Relaxed structures: amorphous Sb53Ge13Se34

A learned potential made each cell by melting and quenching, and DFT then relaxed it at 0 K.

A cell of the glass, with its volume free (Ge13Sb52Se33), relaxed in r2SCAN+rVV10:
98
Lattice="14.3986 0 0 0 14.3986 0 0 0 14.3986" pbc="T T T"
Se 2.144 11.152 0.338
Se 4.921 0.464 0.391
Sb 6.732 7.609 0.385
Se 12.817 5.664 0.456
Sb 1.09 14.152 0.681
Se 9.024 6.493 0.81
Sb 4.094 9.449 0.769
Sb 13.21 10.368 0.803
Sb 14.155 2.297 0.995
Se 8.956 10.315 1.134
Sb 3.076 4.927 1.21
Ge 10.942 11.64 1.407
Se 9.953 2.569 1.687
Sb 1.677 7.416 1.815
Sb 11.961 0.83 2.2
Se 8.157 13.809 2.431
Ge 9.396 8.217 2.508
Sb 12.155 8.377 2.614
Sb 3.314 14.237 2.562
Se 4.559 3.906 3.199
Se 14.01 12.985 3.317
Sb 8.118 1.84 3.406
Sb 0.949 3.555 3.352
Se 5.21 11.222 3.487
Sb 5.686 6.162 3.628
Sb 14.001 6.34 3.575
Sb 2.07 11.909 3.94
Sb 11.433 12.446 4.017
Se 3.592 7.683 4.144
Sb 6.945 9.163 4.051
Ge 6.992 12.623 4.123
Sb 12.715 2.62 4.321
Sb 2.204 1.398 4.778
Ge 12.062 9.935 4.795
Se 8.59 11.007 4.936
Sb 10.153 6.14 5.227
Se 9.672 1.711 5.511
Se 14.323 10.123 5.574
Ge 0.274 7.785 5.792
Se 6.305 14.092 5.821
Se 2.727 13.056 6.251
Sb 14.225 1.415 6.439
Sb 4.021 3.094 6.367
Sb 1.656 4.774 6.58
Sb 12.32 4.774 6.613
Sb 5.872 5.992 6.574
Se 6.446 8.575 6.581
Sb 2.784 7.424 6.687
Ge 8.553 14.306 6.696
Sb 10.786 8.525 6.806
Ge 10.135 12.339 7.18
Sb 8.524 5.09 7.349
Sb 13.59 13.116 7.256
Ge 13.014 7.182 7.528
Sb 4.043 11.289 7.771
Se 3.622 1.451 8.324
Se 11.478 14.084 8.467
Se 7.939 0.912 8.787
Sb 8.317 7.524 8.934
Se 8.508 11.377 8.888
Sb 11.177 3.556 8.98
Se 1.862 10.806 9.085
Ge 0.985 4.514 9.185
Sb 13.785 2.356 9.443
Se 12.426 10.252 9.408
Sb 1.08 13.344 9.437
Se 3.898 6.356 9.653
Se 4.891 12.893 9.683
Se 6.619 3.941 9.785
Ge 7.274 13.259 9.769
Sb 14.086 6.776 9.984
Sb 4.671 2.326 10.56
Ge 6.151 6.617 10.647
Ge 2.95 4.405 10.702
Ge 11.762 5.545 10.684
Se 9.977 7.125 10.974
Sb 10.408 10.675 11.05
Se 5.393 9.119 11.055
Sb 14.116 9.964 11.383
Sb 11.335 13.38 11.468
Se 9.584 1.931 11.702
Sb 14.119 12.839 11.928
Sb 8.133 4.101 11.955
Se 7.595 13.155 12.117
Sb 13.517 2.365 12.355
Sb 3.418 11.888 12.505
Sb 3.486 8.134 12.682
Sb 7.399 9.574 12.722
Sb 3.091 0.365 13.001
Sb 1.568 3.901 13.031
Se 12.126 9.287 13.033
Sb 11.503 4.308 13.06
Sb 5.094 5.793 13.271
Sb 0.438 6.576 13.48
Se 6.55 2.846 13.568
Sb 8.313 0.854 13.733
Sb 5.846 11.559 14.13
Se 10.912 13.437 14.172

A cell of the glass, with its volume free (Ge13Sb54Se35), relaxed in r2SCAN+rVV10:
102
Lattice="14.5319 0 0 0 14.5319 0 0 0 14.5319" pbc="T T T"
Ge 9.005 0.83 0.122
Se 2.169 0.939 0.131
Ge 8.691 7.901 0.21
Se 2.756 9.655 0.512
Sb 11.315 8.081 0.722
Sb 2.306 12.26 0.725
Sb 2.322 3.485 0.885
Ge 0.479 9.146 1.15
Se 10.418 11.23 1.333
Sb 4.23 6.378 1.411
Sb 6.085 10.787 1.497
Sb 12.636 12.603 1.623
Se 5.165 2.094 1.793
Sb 6.625 4.694 1.873
Sb 13.503 5.507 2.12
Se 8.064 7.049 2.334
Se 9.091 1.351 2.462
Se 0.85 7.279 2.594
Se 14.481 10.969 2.63
Sb 6.791 0.082 2.66
Se 3.909 13.037 2.658
Sb 12.703 1.858 2.869
Sb 5.472 8.408 3.156
Sb 0.59 3.406 3.261
Sb 8.073 11.795 3.373
Sb 11.741 8.873 3.568
Sb 14.273 14.333 4.073
Se 3.149 9.349 4.206
Se 12.091 12.898 4.379
Ge 6.063 4.696 4.508
Sb 9.026 9.181 4.467
Ge 3.888 11.54 4.562
Sb 3.434 4.5 4.762
Sb 10.068 4.879 4.829
Sb 12.432 6.441 4.958
Sb 3.517 1.563 5.098
Se 6.129 0.98 5.275
Se 6.201 11.602 5.293
Sb 11.762 2.625 5.541
Sb 6.922 6.93 5.704
Ge 7.238 3.084 6.012
Se 2.552 12.756 6.038
Sb 10.215 0.011 6.163
Sb 0.07 3.385 6.451
Sb 12.961 10.074 6.637
Sb 0.202 0.485 6.845
Sb 10.042 10.466 6.851
Se 1.299 7.162 6.992
Sb 8.736 5.365 7.412
Sb 3.05 5.266 7.535
Sb 4.963 7.433 7.823
Sb 12.476 7.437 7.787
Ge 2.068 10.951 7.848
Ge 12.327 14.109 7.798
Sb 7.671 12.757 7.866
Sb 3.562 1.569 7.982
Se 5.477 3.403 7.958
Se 8.821 1.364 8.083
Sb 9.733 7.947 8.396
Se 6.744 10.306 8.439
Ge 11.261 2.993 8.639
Ge 5.378 14.175 8.751
Se 13.637 4.042 8.866
Sb 12.778 11.727 9.033
Se 0.676 12.683 9.094
Ge 0.278 7.098 9.219
Sb 3.975 12.039 9.623
Se 6.501 6.37 9.667
Se 12.012 0.885 9.854
Se 0.42 9.425 9.866
Se 9.046 12.63 10.149
Sb 6.513 3.566 10.468
Se 10.126 4.183 10.52
Sb 9.257 0.63 10.583
Se 6.246 0.766 10.759
Se 1.658 1.35 10.772
Ge 0.439 3.398 10.849
Sb 2.05 5.541 10.819
Sb 4.216 8.297 10.999
Sb 8.529 8.403 11.03
Sb 6.054 10.577 11.001
Sb 12.002 5.547 11.758
Se 10.794 9.454 11.751
Sb 2.166 12.496 11.765
Sb 1.819 9.622 12.146
Sb 4.314 4.035 12.375
Sb 13.219 3.085 12.81
Sb 8.389 6.066 12.836
Sb 0.408 0.41 12.889
Se 1.136 6.533 13.108
Sb 5.347 6.648 13.2
Sb 10.336 11.713 13.214
Sb 13.582 9.006 13.367
Se 13.058 11.658 13.377
Se 7.905 2.657 13.526
Se 4.216 12.539 13.482
Se 10.992 0.138 13.684
Sb 5.559 1.423 13.763
Se 7.601 9.928 14.093
Ge 0.197 4.655 14.34
Sb 10.873 5.308 14.404
Se 7.254 13.739 14.469

A cell of the glass, with its volume free (Ge13Sb52Se33), relaxed in r2SCAN+rVV10:
98
Lattice="14.3233 0 0 0 14.3233 0 0 0 14.3233" pbc="T T T"
Se 9.037 7.597 0.219
Ge 5.816 10.038 0.293
Sb 7.659 3.45 0.707
Sb 9.894 0.719 0.773
Sb 1.787 0.84 0.788
Sb 1.623 9.724 1.113
Se 6.006 1.457 1.2
Se 4.892 6.622 1.187
Ge 13.197 6.965 1.169
Ge 3.854 2.513 1.285
Sb 12.097 4.526 1.381
Sb 9.476 12.301 1.589
Se 12.318 1.141 1.713
Sb 3.942 11.31 1.844
Se 1.092 6.567 2.115
Sb 7.214 7.793 2.125
Se 12.225 8.763 2.445
Sb 14.101 11.618 2.463
Sb 0.766 3.976 2.732
Ge 7.759 5.189 2.823
Sb 1.714 13.642 3.176
Ge 3.385 3.836 3.381
Sb 10.31 4.845 3.744
Se 7.012 11.505 3.679
Sb 5.11 14.062 3.771
Ge 11.906 0.6 4.003
Sb 4.52 8.581 3.992
Sb 11.012 12.387 4.048
Sb 7.642 1.065 4.604
Sb 11.835 7.569 4.72
Se 8.793 8.48 4.652
Sb 0.111 1.2 4.751
Se 3.612 1.882 4.799
Ge 4.243 5.894 4.778
Se 6.519 4.966 4.941
Sb 13.896 5.289 4.999
Sb 2.646 10.34 5.323
Sb 10.482 2.412 5.504
Sb 6.636 9.805 5.623
Sb 8.622 12.892 5.652
Se 12.918 9.614 6.134
Sb 4.614 12.36 6.1
Sb 8.788 6.252 6.234
Sb 0.222 13.432 6.703
Sb 13.114 3.229 6.832
Sb 1.096 6.926 6.794
Sb 6.346 2.201 6.961
Se 10.605 14.197 7.24
Sb 3.295 5.181 7.26
Sb 2.917 14.274 7.437
Se 11.005 6.596 7.774
Se 6.951 7.306 7.922
Se 3.434 9.76 7.869
Se 9.652 10.25 7.93
Sb 8.762 3.405 7.968
Ge 11.588 8.893 7.961
Sb 6.696 14.191 8.634
Sb 13.768 5.442 8.745
Sb 13.237 0.654 8.84
Sb 4.106 7.421 9.006
Sb 14.125 11.101 8.987
Ge 8.225 8.895 9.24
Sb 9.35 0.891 9.329
Se 1.27 1.936 9.308
Se 3.337 12.929 9.726
Se 5.067 3.497 9.964
Se 12.75 9.165 10.002
Se 6.743 10.585 9.993
Se 11.387 3.554 10.196
Sb 1.653 4.464 10.328
Sb 7.527 4.473 10.398
Sb 2.198 10.435 10.423
Se 1.927 7.402 10.625
Se 13.497 13.008 10.623
Se 9.298 7.66 10.944
Sb 5.644 1.214 11.058
Sb 2.623 0.638 11.254
Sb 12.235 5.875 11.663
Sb 5.66 6.582 11.82
Se 10.129 11.395 11.768
Se 7.99 2.457 11.903
Ge 7.895 10.695 12.121
Ge 11.414 2.548 12.364
Se 10.561 0.298 12.621
Se 4.338 9.827 12.622
Ge 7.646 8.273 12.706
Se 13.708 2.057 12.817
Sb 0.139 4.526 12.912
Sb 1.109 11.354 13.097
Sb 3.2 7.543 13.165
Se 13.461 7.884 13.346
Se 3.719 3.729 13.548
Sb 10.294 4.699 13.543
Se 6.791 12.12 13.629
Sb 3.31 13.086 13.798
Ge 5.726 4.979 13.934
Sb 11.184 10.726 14.096
Sb 13.222 12.792 14.257

A cell of the glass, with its volume free (Ge13Sb54Se35), relaxed in r2SCAN+rVV10:
102
Lattice="14.5935 0 0 0 14.5935 0 0 0 14.5935" pbc="T T T"
Sb 1.117 3.608 0.299
Sb 2.072 11.038 0.324
Sb 2.715 6.655 0.408
Ge 13.179 7.993 0.402
Sb 11.157 4.996 0.611
Sb 8.073 3.503 0.719
Se 4.856 4.947 0.749
Se 7.598 7.726 0.673
Sb 4.269 9.124 0.87
Se 13.077 11.168 1.089
Sb 13.383 2.289 1.422
Sb 6.954 13.696 1.491
Sb 3.119 1.871 1.617
Sb 9.779 13.661 2.222
Sb 0.748 0.563 2.671
Sb 9.556 1.914 2.708
Se 10.064 9.87 2.713
Ge 7.933 8.761 2.797
Se 1.986 11.746 2.885
Sb 12.68 7.66 3.082
Ge 14.219 11.54 3.112
Se 0.163 6.082 3.156
Sb 6.174 10.811 3.323
Sb 6.938 1.697 3.792
Sb 2.947 3.844 3.769
Sb 13.198 3.945 3.831
Se 3.327 7.782 3.816
Sb 9.646 5.294 3.962
Se 13.341 13.451 4.284
Se 13.74 9.616 4.447
Ge 0.74 2.497 4.535
Sb 6.85 4.502 4.505
Ge 9.347 13.245 4.874
Ge 4.371 9.557 4.978
Sb 8.088 7.391 5.102
Sb 4.128 14.352 5.172
Sb 11.25 1.87 5.334
Sb 10.093 9.487 5.328
Sb 7.78 11.262 5.703
Sb 1.978 6.607 5.811
Se 2.357 10.629 5.916
Sb 3.982 2.47 6.148
Sb 11.644 12.466 6.082
Sb 8.21 0.649 6.259
Sb 10.447 4.343 6.58
Sb 1.623 13.662 6.581
Se 5.605 8.789 6.844
Se 14.112 4.888 6.988
Sb 1.286 1.905 7.095
Sb 7.687 3.906 7.264
Sb 14.087 7.507 7.331
Sb 5.894 13.743 7.367
Sb 12.238 0.347 7.563
Ge 3.721 7.508 7.702
Sb 7.94 6.62 8.334
Sb 10.85 6.902 8.317
Ge 2.212 10.73 8.314
Ge 9.413 10.736 8.293
Se 14.402 10.699 8.549
Ge 9.744 0.192 8.615
Se 4.45 5.5 8.766
Se 2.859 13.007 8.82
Sb 5.765 1.517 9.121
Sb 0.698 4.131 9.27
Se 7.581 9.569 9.542
Se 3.176 8.964 9.564
Sb 12.575 3.208 9.66
Se 9.157 12.763 9.714
Se 11.169 9.371 9.791
Se 3.349 1.797 10.042
Sb 0.064 6.933 10.123
Se 9.257 1.798 10.353
Sb 13.64 14.08 10.405
Sb 6.073 6.503 10.592
Sb 11.989 5.848 10.73
Se 5.553 12.085 10.826
Sb 14.127 10.019 11.158
Ge 6.055 14.384 11.172
Se 6.487 4.174 11.635
Sb 9.193 9.485 11.55
Sb 1.602 13.572 11.7
Se 1.904 11.004 11.775
Sb 12.19 12.195 11.963
Sb 13.012 1.767 12.139
Se 8.934 6.925 12.05
Sb 8.502 0.051 12.314
Se 0.848 2.712 12.41
Se 3.017 6.326 12.414
Sb 3.864 0.743 12.487
Sb 4.23 4.073 12.99
Se 5.112 9.282 13
Ge 5.611 11.568 13.128
Se 9.921 3.57 13.442
Se 13.274 5.791 13.969
Se 0.607 8.618 14.005
Se 11.26 9.066 13.96
Sb 6.661 1.34 14.165
Se 7.742 12.014 14.157
Se 0.788 13.996 14.21
Ge 9.748 7.212 14.314
Se 4.122 12.91 14.413
Sb 12.872 13.499 14.48

A cell of the glass, with its volume free (Ge13Sb52Se33), relaxed in r2SCAN+rVV10:
98
Lattice="14.372 0 0 0 14.372 0 0 0 14.372" pbc="T T T"
Se 2.134 6.057 0.531
Ge 8.638 12.654 0.52
Sb 10.893 7.11 0.729
Se 1.96 2.469 0.988
Se 13.349 14.14 1.322
Ge 14.034 2.087 1.417
Se 8.789 9.28 1.495
Sb 10.625 11.179 1.499
Sb 6.469 1.265 1.636
Sb 6.171 9.98 1.663
Ge 0.851 12.699 1.743
Sb 8.739 5.775 2.143
Se 5.134 3.411 2.283
Se 2.915 9.711 2.307
Se 7.012 12.426 2.338
Sb 10.239 3.315 2.475
Se 2.637 13.925 2.749
Se 4.587 6.506 3.115
Se 0.468 6.898 3.055
Se 14.227 11.042 3.117
Sb 2.04 3.756 3.335
Ge 2.603 7.763 3.626
Se 10.481 12.852 3.636
Se 13.973 2.736 3.711
Sb 8.456 1.762 4.061
Sb 11.473 8.918 4.056
Sb 11.633 5.027 4.335
Sb 6.598 3.902 4.462
Sb 12.943 12.754 4.626
Sb 3.492 12.418 4.722
Sb 9.465 6.933 4.751
Sb 8.429 10.95 4.819
Se 5.83 9.797 5.038
Se 5.384 14.248 5.047
Se 2.768 2.172 5.284
Sb 13.542 7.36 5.317
Sb 5.384 7.19 5.506
Sb 11.098 1.137 5.93
Se 2.869 7.717 5.992
Ge 7.209 13.047 6.147
Se 0.197 9.56 6.378
Sb 12.147 10.552 6.427
Se 1.662 12.993 6.527
Sb 4.551 3.493 6.582
Ge 11.139 3.712 6.584
Ge 8.93 0.232 7.211
Sb 8.594 4.223 7.2
Se 9.045 9.849 7.152
Se 0.525 5.307 7.291
Ge 6.601 9.863 7.503
Se 5.991 12.147 8.016
Sb 11.688 7.305 8.218
Ge 2.437 0.082 8.259
Sb 4.959 1.052 8.268
Se 0.737 1.819 8.45
Se 10.212 12.896 8.374
Sb 12.225 0.179 8.48
Sb 2.825 9.966 8.534
Sb 12.721 4.652 8.566
Se 4.824 8.436 8.635
Sb 8.929 6.69 8.738
Sb 2.097 3.98 8.977
Sb 8.23 2.053 9.097
Sb 13.898 11.937 9.82
Sb 10.881 2.031 10.303
Ge 1.917 13.152 10.302
Sb 6.197 5.158 10.56
Sb 10.927 10.42 10.64
Se 3.523 11.405 10.626
Sb 4.221 2.083 10.941
Sb 0.384 9.316 10.928
Sb 12.198 7.893 10.995
Sb 9.047 5.146 11.169
Sb 8.23 9.649 11.228
Se 6.888 13.269 11.211
Sb 0.596 4.668 11.345
Se 3.009 7.147 11.388
Sb 5.561 7.802 11.592
Sb 10.257 13.929 11.62
Sb 14.128 1.956 11.714
Sb 12.999 13.268 12.25
Sb 2.243 0.466 12.38
Ge 6.118 0.796 12.461
Ge 2.838 5.152 12.769
Ge 7.485 11.636 12.901
Sb 8.815 7.346 12.985
Se 11.749 11.017 13.058
Sb 5.382 4.316 13.188
Sb 7.929 2.409 13.725
Se 5.406 10.729 13.665
Sb 12.326 2.951 13.925
Sb 0.224 9.487 13.863
Se 1.51 11.788 13.992
Se 12.76 5.543 14.18
Sb 2.884 8.462 14.22
Se 4.791 0.03 14.262
Sb 10.01 0.534 14.329
Sb 6.255 6.893 14.311

A cell of the glass, with its volume free (Ge13Sb54Se35), relaxed in r2SCAN+rVV10:
102
Lattice="14.4836 0 0 0 14.4836 0 0 0 14.4836" pbc="T T T"
Se 11.956 8.457 0.027
Se 1.39 11.278 0.091
Se 9.45 11.383 0.195
Sb 11.649 0.826 0.382
Sb 1.814 0.784 0.787
Se 6.209 9.745 0.771
Ge 9.831 9.022 1.007
Sb 3.757 3.416 1.335
Sb 13.622 11.54 1.382
Sb 8.033 1.221 1.47
Se 11.141 5.053 1.454
Sb 7.857 5.587 1.608
Sb 13.863 14.388 2.036
Se 14.419 3.474 2.41
Sb 10.406 2.717 2.52
Se 3.047 8.762 2.503
Ge 8.654 12.032 2.539
Sb 5.184 5.491 2.729
Sb 2.748 13.116 2.653
Ge 13.037 5.345 2.976
Se 14.276 7.411 2.965
Sb 5.634 8.608 3.038
Se 10.892 13.154 2.982
Sb 5.764 1.228 3.21
Ge 2.082 3.828 3.488
Sb 5.19 11.597 3.682
Sb 8.708 9.482 3.801
Se 8.605 4.422 3.935
Sb 2.092 6.76 4.026
Sb 1.126 10.966 3.951
Sb 11.453 9.097 4.19
Sb 2.452 0.812 4.569
Ge 14.293 0.271 4.745
Sb 6.259 3.645 4.824
Sb 6.885 13.592 4.924
Se 11.706 5.325 4.987
Sb 11.573 11.788 5.066
Sb 10.115 1.132 5.251
Sb 3.372 10.904 5.784
Se 0.674 4.705 6.034
Sb 14.188 12.408 6.017
Sb 12.745 2.056 6.061
Se 5.947 6.845 6.126
Se 7.807 10.39 6.168
Ge 3.261 13.499 6.418
Sb 13.527 8.644 6.636
Ge 13.214 5.967 6.755
Se 8.929 2.859 6.89
Se 9.453 6.995 7.107
Sb 3.595 7.529 7.057
Sb 10.153 13.346 7.118
Se 5.488 14.226 7.09
Se 3.818 3.018 7.177
Ge 7.47 8.318 7.332
Ge 2.577 5.026 7.527
Sb 11.141 9.406 8.078
Sb 12.634 14.452 8.121
Se 1.861 13.742 8.325
Se 0.887 8.617 8.534
Sb 8.093 1.134 8.662
Se 12.401 4.82 8.713
Se 5.089 10.644 8.695
Sb 3.375 1.298 9.24
Se 6.841 4.98 9.282
Se 12.54 11.361 9.357
Se 8.368 11.897 9.351
Sb 9.529 5.564 9.498
Ge 6.468 8.83 9.561
Sb 0.827 2.582 9.789
Se 1.868 4.964 9.817
Sb 10.719 1.167 9.949
Sb 4.538 7.035 10.045
Sb 5.993 12.666 10.029
Sb 0.456 10.673 10.153
Ge 7.289 2.987 10.546
Sb 13.497 6.573 10.583
Sb 10.888 7.994 10.575
Se 3.074 8.96 11.098
Sb 10.101 13.024 11.11
Se 5.019 2.531 11.544
Sb 8.162 9.691 11.544
Se 14.014 13.367 11.923
Se 3.282 13.504 11.902
Se 14.257 9.108 12.148
Se 8.255 0.042 12.236
Se 6.02 11.251 12.306
Se 9.318 5.87 12.408
Sb 12.327 2.34 12.545
Ge 11.961 9.798 12.486
Sb 9.099 3.324 12.588
Sb 0.745 2.757 12.665
Sb 5.426 6.306 12.79
Sb 13.341 5.025 13.124
Sb 4.668 0.671 13.406
Sb 2.976 4.747 13.355
Ge 1.378 13.384 13.395
Sb 11.996 12.508 13.543
Sb 3.535 8.421 13.601
Sb 7.692 7.916 13.921
Sb 6.898 13.174 14.022
Se 1.534 6.713 14.123
Sb 6.892 3.366 14.461
